Relaxed structures: Pd on Cd2SeTe(001)

The contact is strained to fit the semiconductor's face, in one or more orientations, and the learned potential PET-MAD chose the terminations. DFT then relaxed each cell, with the semiconductor's middle held.

A periodic cell with two interfaces (Cd16Pd33Se8Te10), relaxed in r2SCAN:
67
Lattice="4.5002 4.5008 0 -4.5002 4.5008 0 -0.4125 3.1578 38.4741" pbc="T T T"
Cd -2.25 2.25 0
Cd 2.25 2.25 0
Te 0 2.25 1.693
Te 0 6.751 1.693
Cd 0 4.501 3.385
Cd 0 9.002 3.385
Se -2.25 4.501 4.854
Se 2.25 4.501 4.854
Cd -2.25 6.751 6.324
Cd 2.25 6.751 6.324
Te 0.002 2.313 8.01
Te 0.001 6.687 8.01
Cd 0.013 9 9.57
Cd 0.015 4.5 9.813
Se -2.355 4.489 11.169
Se 2.383 4.51 11.17
Cd -2.24 6.748 12.789
Cd 2.266 6.753 12.823
Te 0.02 4.505 13.684
Pd 0.941 2.638 15.203
Pd -1.835 3.585 15.232
Pd 1.859 5.443 15.238
Pd -0.917 6.37 15.201
Te 0.011 9.007 15.443
Pd 0.011 4.505 17.163
Pd -2.675 5.412 17.195
Pd 3.611 6.307 17.194
Pd 0.919 7.208 17.194
Pd -1.796 8.098 17.187
Pd 0.927 2.717 19.069
Pd -1.773 3.598 19.07
Pd 1.801 5.408 19.07
Pd -0.893 6.291 19.072
Pd 0.019 9.008 19.091
Pd 0.023 4.498 20.918
Pd -2.687 5.406 20.925
Pd 3.61 6.304 20.919
Pd 0.919 7.202 20.92
Pd -1.773 8.104 20.922
Pd -1.772 3.617 22.771
Pd 1.819 5.399 22.753
Pd -0.89 6.31 22.769
Pd -3.589 7.188 22.773
Pd 0.035 8.997 22.771
Pd 0.017 4.497 24.641
Pd 3.628 6.303 24.648
Pd -2.674 5.402 24.679
Pd 0.913 7.205 24.651
Pd -1.771 8.092 24.651
Te 1.827 5.401 26.397
Pd -0.811 6.313 26.641
Pd -3.607 7.25 26.603
Pd 2.755 8.051 26.611
Pd -0.04 8.96 26.63
Te -2.69 5.401 28.151
Cd -0.416 3.164 29.017
Cd -0.42 7.645 29.046
Se 1.843 7.588 30.666
Se -2.675 7.728 30.666
Cd -2.663 5.408 32.15
Cd 1.838 5.408 32.15
Te -0.412 5.408 33.843
Te -0.412 9.909 33.843
Cd -0.412 3.158 35.534
Cd -0.412 7.659 35.534
Se -2.663 7.659 37.004
Se 1.838 7.659 37.004

A periodic cell with two interfaces (Cd40Pd86Se20Te25), relaxed in r2SCAN:
171
Lattice="-9.0005 4.5008 0 -4.5002 -9.0015 0 -3.8775 3.3739 38.8623" pbc="T T T"
Cd -6.75 -6.751 0
Cd -11.251 -2.25 0
Cd -6.75 -2.25 0
Cd -2.25 -2.25 0
Cd -6.75 2.25 0
Te -4.5 -6.751 1.693
Te -9.001 -2.25 1.693
Te -4.5 -2.25 1.693
Te -9.001 2.25 1.693
Te -4.5 2.25 1.693
Cd -9.001 -4.501 3.384
Cd -4.5 -4.501 3.384
Cd -9.001 0 3.384
Cd -4.5 0 3.384
Cd -9 4.501 3.384
Se -11.251 -4.501 4.854
Se -6.75 -4.501 4.854
Se -11.251 0 4.854
Se -6.75 0 4.854
Se -2.25 0 4.854
Cd -6.75 -6.751 6.324
Cd -11.251 -2.25 6.324
Cd -6.75 -2.25 6.324
Cd -2.25 -2.25 6.324
Cd -6.75 2.25 6.324
Te -13.522 -2.324 8.005
Te -8.992 -2.216 8.004
Te -4.48 -2.177 7.958
Te -4.502 2.342 8.014
Te -8.995 2.278 8.069
Cd -4.577 -4.466 9.54
Cd -4.37 0.065 9.636
Cd -9.149 -4.423 9.734
Cd -8.891 0.021 9.761
Cd -8.984 4.498 9.829
Se -11.307 -0.488 10.823
Se -6.778 -4.17 11.041
Se -6.539 0.004 11.145
Se -2.27 0.244 11.264
Se -11.259 -4.619 11.367
Cd -6.175 2.125 12.806
Cd -11.551 -2.499 12.908
Cd -6.58 -2.102 12.855
Cd -11.657 2.815 12.986
Cd -5.351 -4.998 13.07
Pd -11.708 0.169 13.187
Pd -2.622 1.772 13.223
Te -9.042 0.483 13.551
Pd -4.316 -3.099 15.03
Pd -12.983 -1.545 15.13
Pd -6.959 -3.586 15.153
Pd -10.2 -1.252 15.175
Pd -7.418 -0.86 15.178
Pd -7.691 1.98 15.187
Pd -4.918 2.277 15.153
Pd -11.051 4.358 15.195
Pd -10.562 1.649 15.291
Te -8.429 4.568 15.344
Te -9.565 -3.855 15.35
Te -4.786 -0.468 15.445
Te -6.718 -6.309 15.554
Pd -6.553 3.552 17.136
Pd -5.421 -4.723 17.241
Pd -11.401 -2.706 17.161
Pd -11.748 0.042 17.182
Pd -9.003 0.383 17.206
Pd -8.265 -5.1 17.31
Pd -14.17 -3.08 17.278
Pd -8.605 -2.324 17.277
Pd -5.882 -2.025 17.262
Pd -6.268 0.779 17.259
Pd -3.483 1.074 17.327
Pd -12.115 2.766 17.255
Pd -9.365 3.115 17.291
Pd -6.711 -6.333 19.205
Pd -9.853 -3.912 19.189
Pd -7.05 -3.543 19.226
Pd -12.926 -1.501 19.198
Pd -10.208 -1.155 19.187
Pd -7.45 -0.784 19.212
Pd -4.679 -0.466 19.229
Pd -13.291 1.254 19.219
Pd -10.543 1.585 19.204
Pd -7.778 1.97 19.189
Pd -5.041 2.336 19.206
Pd -10.892 4.356 19.224
Pd -8.097 4.736 19.188
Pd -8.293 -5.121 21.134
Pd -5.519 -4.786 21.137
Pd -14.163 -3.056 21.12
Pd -11.395 -2.712 21.145
Pd -8.636 -2.368 21.138
Pd -5.87 -2.004 21.147
Pd -8.984 0.39 21.145
Pd -6.227 0.77 21.144
Pd -3.452 1.109 21.111
Pd -12.099 2.824 21.146
Pd -9.325 3.171 21.138
Pd -6.556 3.536 21.146
Pd -11.743 0.041 21.153
Pd -6.737 -6.332 23.063
Pd -9.832 -3.911 23.083
Pd -7.079 -3.567 23.076
Pd -12.975 -1.489 23.08
Pd -10.182 -1.165 23.089
Pd -7.431 -0.817 23.094
Pd -4.665 -0.455 23.069
Pd -13.297 1.272 23.063
Pd -10.541 1.604 23.056
Pd -7.76 1.951 23.064
Pd -4.986 2.317 23.073
Pd -10.902 4.402 23.051
Pd -8.134 4.74 23.06
Pd -14.217 -3.047 25.016
Pd -11.44 -2.672 24.988
Pd -5.828 -2 25.012
Pd -14.489 -0.275 25.021
Pd -8.958 0.357 25.016
Pd -6.204 0.76 25.037
Pd -3.449 1.107 25.017
Pd -12.121 2.838 25.027
Pd -9.334 3.169 24.967
Pd -6.584 3.514 24.978
Pd -8.265 -5.119 25.061
Pd -8.616 -2.396 25.132
Pd -11.756 0.06 25.051
Te -10.464 1.597 26.835
Te -10.081 -3.894 26.869
Te -6.607 -3.496 27.025
Pd -15.786 -1.777 27.039
Pd -12.929 -1.468 27.015
Pd -4.594 -0.464 27.014
Pd -7.838 1.976 27.041
Pd -4.989 2.435 27.004
Pd -10.928 4.315 26.998
Pd -8.149 4.678 26.983
Pd -10.191 -1.144 27.14
Pd -7.409 -0.87 27.063
Pd -13.048 1.304 27.336
Te -14.188 -3.08 28.617
Te -6.146 0.82 28.599
Cd -8.274 -5.823 29.378
Cd -8.559 -1.183 29.472
Cd -12.842 -0.353 29.505
Cd -12.797 3.012 29.454
Cd -8.237 3.303 29.452
Se -10.706 -1.106 31.035
Se -10.57 3.317 31.012
Se -6.026 3.419 31.042
Se -6.178 -1.207 31.109
Se -15.172 -1.053 31.087
Cd -10.628 -3.377 32.538
Cd -15.128 1.123 32.538
Cd -10.628 1.123 32.538
Cd -6.128 1.123 32.538
Cd -10.628 5.624 32.538
Te -12.878 -3.377 34.231
Te -8.378 -3.377 34.231
Te -12.878 1.123 34.231
Te -8.378 1.123 34.231
Te -12.878 5.624 34.231
Cd -8.378 -5.628 35.923
Cd -12.878 -1.127 35.923
Cd -8.378 -1.127 35.923
Cd -12.878 3.374 35.923
Cd -8.378 3.374 35.923
Se -15.128 -1.127 37.392
Se -10.628 -1.127 37.392
Se -6.128 -1.127 37.392
Se -10.628 3.374 37.392
Se -6.128 3.374 37.392

A periodic cell with two interfaces (Cd40Pd87Se20Te25), relaxed in r2SCAN:
172
Lattice="-9.0005 4.5008 0 -4.5002 -9.0015 0 -1.059 -2.3932 38.6125" pbc="T T T"
Cd -6.75 -6.751 0
Cd -11.251 -2.25 0
Cd -6.75 -2.25 0
Cd -2.25 -2.25 0
Cd -6.75 2.25 0
Te -9 -6.751 1.693
Te -4.5 -6.751 1.693
Te -9.001 -2.25 1.693
Te -4.5 -2.25 1.693
Te -9.001 2.25 1.693
Cd -4.5 -9.002 3.385
Cd -9.001 -4.501 3.385
Cd -4.5 -4.501 3.385
Cd -9.001 0 3.385
Cd -4.5 0 3.385
Se -11.251 -4.501 4.854
Se -6.75 -4.501 4.854
Se -2.25 -4.501 4.854
Se -6.75 0 4.854
Se -2.25 0 4.854
Cd -6.75 -6.751 6.324
Cd -11.251 -2.25 6.324
Cd -6.75 -2.25 6.324
Cd -2.25 -2.25 6.324
Cd -6.75 2.25 6.324
Te -8.975 -6.8 8.009
Te -4.513 -6.644 8.028
Te -8.978 -2.376 7.999
Te -9.027 2.316 7.987
Te -4.504 -2.339 8.052
Cd -9.104 -0.034 9.498
Cd -4.69 -8.903 9.666
Cd -4.277 -0.078 9.662
Cd -8.667 -4.613 9.757
Cd -4.596 -4.498 9.909
Se -11.198 -4.566 10.744
Se -6.769 0.197 10.891
Se -11.182 -0.109 11.194
Se -2.283 0.197 11.339
Se -6.71 -4.564 11.564
Cd -7.057 -2.051 12.285
Cd -11.141 -2.578 12.417
Cd -1.441 -2.062 12.356
Pd -8.761 0.26 12.568
Cd -7.043 2.567 12.551
Pd -2.975 -0.006 14.068
Pd -6.821 -5.631 14.335
Cd -9.258 -6.83 14.586
Pd -10.807 -4.514 14.58
Te -5.323 -0.993 14.56
Pd -8.747 3.16 14.603
Pd -7.181 0.914 14.705
Te -5.242 -7.909 14.827
Te -8.382 -3.491 14.774
Pd -2.144 -2.66 14.833
Pd -11.994 -1.991 14.813
Te -4.401 -4.203 14.912
Te -9.694 -0.367 14.955
Pd -7.404 -7.413 16.585
Pd -6.421 -3.623 16.606
Pd -7.714 -1.138 16.593
Pd -11.241 -6.303 16.734
Pd -8.824 -5.092 16.745
Pd -10.103 -2.586 16.702
Pd -4.064 -2.096 16.654
Pd -1.566 -0.761 16.71
Pd -5.027 -6.04 16.758
Pd -2.571 -4.587 16.834
Pd -12.566 -3.981 16.768
Pd -5.334 0.381 16.763
Pd -9.113 1.379 16.797
Pd -4.527 -4.074 18.64
Pd -8.241 -3.064 18.65
Pd -5.896 -1.652 18.638
Pd -5.533 -7.894 18.703
Pd -9.317 -6.856 18.721
Pd -13.147 -5.808 18.737
Pd -6.918 -5.498 18.678
Pd -10.695 -4.443 18.711
Pd -2.102 -2.639 18.674
Pd -12.066 -2.037 18.68
Pd -9.635 -0.629 18.665
Pd -3.456 -0.248 18.66
Pd -7.241 0.766 18.704
Pd -7.415 -7.379 20.633
Pd -11.236 -6.344 20.649
Pd -4.995 -5.972 20.6
Pd -8.792 -4.94 20.641
Pd -2.584 -4.597 20.572
Pd -12.62 -3.898 20.632
Pd -6.382 -3.56 20.607
Pd -10.171 -2.509 20.596
Pd -3.978 -2.181 20.588
Pd -7.755 -1.151 20.613
Pd -1.56 -0.798 20.63
Pd -5.344 0.229 20.625
Pd -9.175 1.27 20.603
Pd -5.511 -7.89 22.549
Pd -9.326 -6.875 22.54
Pd -13.165 -5.84 22.543
Pd -6.881 -5.453 22.537
Pd -10.723 -4.414 22.527
Pd -4.459 -4.072 22.544
Pd -8.282 -3.019 22.536
Pd -12.099 -1.957 22.535
Pd -9.688 -0.606 22.541
Pd -7.253 0.731 22.547
Pd -2.071 -2.725 22.551
Pd -5.836 -1.678 22.557
Pd -3.43 -0.297 22.559
Pd -8.814 -4.941 24.44
Pd -6.044 -9.831 24.508
Pd -7.417 -7.376 24.465
Pd -11.277 -6.376 24.451
Pd -4.957 -5.944 24.503
Pd -12.64 -3.872 24.459
Pd -6.358 -3.531 24.511
Pd -10.19 -2.462 24.479
Pd -3.944 -2.22 24.534
Pd -7.781 -1.174 24.501
Pd -5.325 0.214 24.489
Pd -9.156 1.239 24.52
Pd -2.581 -4.578 24.591
Te -10.782 -4.408 26.245
Te -6.921 -5.459 26.286
Pd -7.941 -9.249 26.441
Pd -7.237 0.715 26.406
Pd -5.457 -7.826 26.459
Pd -9.443 -6.724 26.536
Pd -13.09 -5.818 26.501
Pd -2.023 -2.659 26.515
Pd -5.859 -1.769 26.463
Pd -8.344 -3.142 26.587
Pd -12.042 -2.027 26.604
Pd -9.588 -0.67 26.58
Pd -4.602 -4.172 26.771
Te -5.356 0.19 28.148
Te -6.004 -9.614 28.239
Te -2.476 -4.513 28.238
Pd -7.381 -7.041 28.409
Pd -7.624 -1.228 28.532
Pd -11.93 -4.285 28.6
Cd -8.693 1.347 28.561
Cd -4.81 -6.514 28.839
Cd -9.825 -2.677 29.017
Cd -5.374 -2.833 29.095
Cd -9.877 -5.989 29.417
Se -12.093 -6.884 30.84
Se -12.063 -2.493 30.792
Se -7.709 -2.394 30.801
Se -7.667 -6.833 30.874
Se -3.415 -2.416 30.857
Cd -7.809 -9.144 32.288
Cd -12.31 -4.644 32.288
Cd -7.809 -4.644 32.288
Cd -3.309 -4.644 32.288
Cd -7.809 -0.143 32.288
Te -5.559 -9.144 33.981
Te -10.059 -4.644 33.981
Te -5.559 -4.644 33.981
Te -10.059 -0.143 33.981
Te -5.559 -0.143 33.981
Cd -10.059 -6.894 35.673
Cd -5.559 -6.894 35.673
Cd -10.059 -2.393 35.673
Cd -5.559 -2.393 35.673
Cd -10.059 2.108 35.673
Se -12.31 -6.894 37.142
Se -7.809 -6.894 37.142
Se -12.31 -2.393 37.142
Se -7.809 -2.393 37.142
Se -3.309 -2.393 37.142
